Relaxed structures from a DFT study of the Σ15 (5-12)[11-2] symmetric tilt grain boundary in bcc Fe

They can include metastable forms and reference structures, such as a clean host or a free molecule. Learned potentials proposed many of the starting structures, and made any amorphous part.

One form of the boundary (Fe48, net moment 129.3 μB), relaxed in r2SCAN:
{"group": "P2_1/c", "cell": {"a": 4.754, "b": 25.804, "c": 4.754, "beta": 95.22}, "sites": [["Fe", "4e", 0.0257, 0.7283, 0.1701], ["Fe", "4e", 0.0521, 0.5917, 0.5508], ["Fe", "4e", 0.0826, 0.0508, 0.4169], ["Fe", "4e", 0.1358, 0.1875, 0.7963], ["Fe", "4e", 0.1906, 0.6335, 0.0247], ["Fe", "4e", 0.2164, 0.01, 0.884], ["Fe", "4e", 0.2596, 0.1511, 0.2598], ["Fe", "4e", 0.3243, 0.676, 0.5003], ["Fe", "4e", 0.3482, 0.5303, 0.8509], ["Fe", "4e", 0.3871, 0.1102, 0.7177], ["Fe", "4e", 0.4828, 0.5707, 0.3162], ["Fe", "4e", 0.4878, 0.7272, 0.9598]]}

One form of the boundary (Fe48, net moment 129.3 μB), relaxed in r2SCAN:
{"group": "P2_1/c", "cell": {"a": 4.754, "b": 25.803, "c": 4.754, "beta": 95.22}, "sites": [["Fe", "4e", 0.0131, 0.2271, 0.5396], ["Fe", "4e", 0.0174, 0.0707, 0.1836], ["Fe", "4e", 0.1125, 0.6102, 0.7826], ["Fe", "4e", 0.1519, 0.0303, 0.6491], ["Fe", "4e", 0.1761, 0.1761, 0.9992], ["Fe", "4e", 0.24, 0.6511, 0.2406], ["Fe", "4e", 0.2836, 0.51, 0.616], ["Fe", "4e", 0.3098, 0.1335, 0.4749], ["Fe", "4e", 0.3636, 0.6875, 0.7043], ["Fe", "4e", 0.4173, 0.5508, 0.0832], ["Fe", "4e", 0.4481, 0.0918, 0.9489], ["Fe", "4e", 0.4752, 0.2283, 0.3291]]}

One form of the boundary (Fe48, net moment 129.6 μB), relaxed in r2SCAN:
{"group": "P2_1/c", "cell": {"a": 4.754, "b": 25.88, "c": 4.754, "beta": 95.22}, "sites": [["Fe", "4e", 0.0162, 0.6686, 0.1836], ["Fe", "4e", 0.0493, 0.0908, 0.0423], ["Fe", "4e", 0.0895, 0.7494, 0.4315], ["Fe", "4e", 0.1177, 0.0098, 0.7831], ["Fe", "4e", 0.1831, 0.5716, 0.0141], ["Fe", "4e", 0.2431, 0.1903, 0.8599], ["Fe", "4e", 0.2585, 0.659, 0.7412], ["Fe", "4e", 0.2882, 0.11, 0.6121], ["Fe", "4e", 0.35, 0.0298, 0.3487], ["Fe", "4e", 0.4163, 0.5508, 0.5826], ["Fe", "4e", 0.43, 0.2201, 0.3611], ["Fe", "4e", 0.4831, 0.631, 0.3138]]}

One form of the boundary (Fe98, net moment 264.7 μB), relaxed in r2SCAN:
98
Lattice="3.5107 -3.2048 0 7.0215 6.4097 0 0 0 26.3555" pbc="T T T"
Fe 8.502 4.49 0.048
Fe 5.013 1.294 0.061
Fe 3.857 -1.244 0.5
Fe 7.334 1.881 0.68
Fe 6.192 -0.614 1.11
Fe 9.669 2.567 1.108
Fe 1.48 0.052 1.563
Fe 5.016 3.132 1.745
Fe 3.82 0.658 2.095
Fe 7.331 3.887 2.163
Fe 2.695 -1.817 2.495
Fe 6.142 1.116 2.939
Fe 5.036 -1.248 3.177
Fe 8.46 1.893 3.224
Fe 7.314 6.046 3.734
Fe 4.065 2.361 3.967
Fe 2.925 -0.009 4.292
Fe 6.341 3.245 4.366
Fe 8.559 4.15 4.417
Fe 5.662 -1.127 5.457
Fe 6.903 1.167 5.637
Fe 9.231 2.082 5.568
Fe 3.43 -2.016 5.871
Fe 4.38 0.753 6.281
Fe 7.818 3.914 6.596
Fe 2.04 -0.088 6.832
Fe 5.531 3.101 6.835
Fe 3.215 2.57 7.48
Fe 6.719 5.816 7.637
Fe 4.401 -1.263 7.982
Fe 7.877 1.859 7.972
Fe 5.532 1.257 8.48
Fe 9.078 4.522 8.588
Fe 3.196 0.642 9.024
Fe 6.712 3.8 9.046
Fe 4.377 3.168 9.55
Fe 0.885 0.028 9.629
Fe 5.542 -0.639 10.097
Fe 9.048 2.548 10.103
Fe 3.211 -1.252 10.65
Fe 6.704 1.879 10.586
Fe 7.88 4.481 11.136
Fe 4.363 1.276 11.151
Fe 5.528 3.804 11.625
Fe 2.039 0.669 11.708
Fe 6.697 -0.013 12.206
Fe 10.226 3.205 12.182
Fe 7.869 2.527 12.668
Fe 4.373 -0.615 12.774
Fe 2.03 -1.285 13.225
Fe 5.519 1.911 13.238
Fe 6.675 4.449 13.677
Fe 3.199 1.324 13.857
Fe 0.863 0.638 14.286
Fe 4.341 3.819 14.287
Fe 9.053 3.153 14.741
Fe 5.516 0.073 14.923
Fe 3.201 -0.682 15.341
Fe 6.712 2.546 15.273
Fe 7.837 5.022 15.673
Fe 4.39 2.089 16.117
Fe 2.073 1.312 16.401
Fe 5.496 4.453 16.355
Fe 3.218 -2.841 16.912
Fe 6.467 0.844 17.144
Fe 4.191 -0.04 17.544
Fe 7.607 3.214 17.47
Fe 1.973 -0.945 17.595
Fe 4.87 4.332 18.634
Fe 1.301 1.123 18.746
Fe 3.629 2.038 18.814
Fe 7.102 5.221 19.049
Fe 6.152 2.452 19.459
Fe 2.714 -0.709 19.774
Fe 5.001 0.103 20.012
Fe 8.492 3.293 20.01
Fe 7.317 0.635 20.658
Fe 3.813 -2.611 20.814
Fe 2.655 1.346 21.15
Fe 6.131 4.468 21.16
Fe 5.001 1.948 21.658
Fe 1.454 -1.317 21.766
Fe 3.821 -0.596 22.224
Fe 7.337 2.563 22.202
Fe 6.155 0.036 22.727
Fe 9.647 3.177 22.806
Fe 1.484 0.657 23.281
Fe 4.99 3.844 23.275
Fe 3.829 1.326 23.764
Fe 7.321 4.457 23.828
Fe 2.652 -1.276 24.314
Fe 6.17 1.929 24.329
Fe 5.004 -0.599 24.803
Fe 8.494 2.536 24.886
Fe 0.306 0 25.36
Fe 3.835 3.218 25.384
Fe 2.663 0.678 25.846
Fe 6.159 3.82 25.952

One form of the boundary (Fe48, net moment 129.6 μB), relaxed in r2SCAN:
{"group": "P2_1/c", "cell": {"a": 4.754, "b": 25.88, "c": 4.754, "beta": 95.22}, "sites": [["Fe", "4e", 0.0168, 0.631, 0.6863], ["Fe", "4e", 0.07, 0.22, 0.6387], ["Fe", "4e", 0.0837, 0.5508, 0.4174], ["Fe", "4e", 0.15, 0.0298, 0.6513], ["Fe", "4e", 0.2119, 0.11, 0.3879], ["Fe", "4e", 0.2414, 0.659, 0.2589], ["Fe", "4e", 0.257, 0.1903, 0.14], ["Fe", "4e", 0.3169, 0.5716, 0.986], ["Fe", "4e", 0.3823, 0.0098, 0.2169], ["Fe", "4e", 0.4104, 0.7494, 0.5686], ["Fe", "4e", 0.4507, 0.0908, 0.9576], ["Fe", "4e", 0.4837, 0.6686, 0.8165]]}

The cleaved cell (Fe48, net moment 130.7 μB), relaxed in r2SCAN:
48
Lattice="3.5107 3.2048 0 -3.5107 3.2048 0 0 0 38.8798" pbc="T T F"
Fe 1.019 2.213 7.07
Fe -1.418 1.435 7.555
Fe -0.358 4.059 7.991
Fe -2.735 3.379 8.471
Fe 1.972 2.772 9.111
Fe -0.367 2.123 9.582
Fe 0.787 4.706 10.116
Fe -1.543 4.046 10.644
Fe 3.137 3.414 11.174
Fe 0.794 2.781 11.704
Fe -1.563 2.119 12.179
Fe -0.382 4.748 12.776
Fe 0.794 0.795 13.238
Fe 1.932 3.498 13.877
Fe -0.399 2.677 14.169
Fe -1.473 4.688 15.226
Fe 0.89 5.491 15.193
Fe 0.275 3.079 16.344
Fe 2.635 3.889 16.371
Fe -2.168 4.269 17.395
Fe 0.161 5.095 17.69
Fe -0.977 2.386 18.335
Fe 1.36 3.14 18.788
Fe 0.182 0.512 19.389
Fe -0.976 4.382 19.867
Fe 1.359 5.01 20.409
Fe 0.192 2.451 20.923
Fe 2.52 3.088 21.451
Fe -2.154 3.731 21.973
Fe 0.181 4.374 22.491
Fe -0.988 1.81 23.015
Fe 1.348 2.451 23.538
Fe -3.336 3.091 24.062
Fe -0.997 3.732 24.586
Fe 1.341 4.375 25.101
Fe 0.169 1.81 25.625
Fe 2.505 2.453 26.152
Fe -2.177 3.091 26.672
Fe 0.161 3.731 27.192
Fe -1.005 1.17 27.704
Fe 1.332 1.797 28.243
Fe 0.161 5.668 28.762
Fe -1.002 3.082 29.299
Fe 1.339 3.731 29.773
Fe 0.139 1.133 30.409
Fe -0.994 5.017 30.89
Fe -2.057 2.396 31.33
Fe 0.38 3.17 31.809

The cleaved cell (Fe48, net moment 130.9 μB), relaxed in r2SCAN:
48
Lattice="3.5107 3.2048 0 -3.5107 3.2048 0 0 0 38.8798" pbc="T T F"
Fe -1.145 3.685 7.046
Fe -0.075 6.115 7.527
Fe 0.987 2.325 7.968
Fe -1.392 1.646 8.445
Fe -0.191 4.244 9.086
Fe -2.531 3.594 9.561
Fe 2.14 2.976 10.094
Fe -0.2 2.31 10.61
Fe 0.975 4.888 11.161
Fe -1.371 4.242 11.669
Fe -0.204 0.401 12.181
Fe 0.967 2.961 12.702
Fe -1.368 2.33 13.235
Fe -0.188 4.903 13.784
Fe 0.953 1.014 14.28
Fe 2.109 3.611 14.773
Fe -0.186 2.974 15.301
Fe -2.467 2.344 16.068
Fe -1.359 4.887 16.301
Fe -0.38 1.06 16.843
Fe 0.72 3.293 17.591
Fe -2.048 3.971 18.418
Fe -0.224 5.492 18.451
Fe -1.073 1.765 19.139
Fe 1.324 2.79 19.932
Fe -3.201 3.429 20.511
Fe -0.792 4.054 20.774
Fe 1.5 4.717 21.467
Fe 0.292 2.139 22.021
Fe 2.634 2.755 22.516
Fe -2.016 3.428 23.02
Fe 0.318 4.068 23.554
Fe -0.859 1.494 24.087
Fe 1.478 2.142 24.615
Fe 0.31 5.986 25.124
Fe -0.861 3.424 25.639
Fe 1.473 4.068 26.179
Fe 0.3 1.502 26.697
Fe -0.87 5.345 27.212
Fe -2.038 2.786 27.726
Fe 0.297 3.413 28.267
Fe -0.874 0.874 28.785
Fe 1.473 1.495 29.321
Fe 0.302 5.347 29.797
Fe -0.897 2.75 30.43
Fe 1.479 3.428 30.915
Fe 0.417 0.807 31.353
Fe -0.658 4.786 31.834
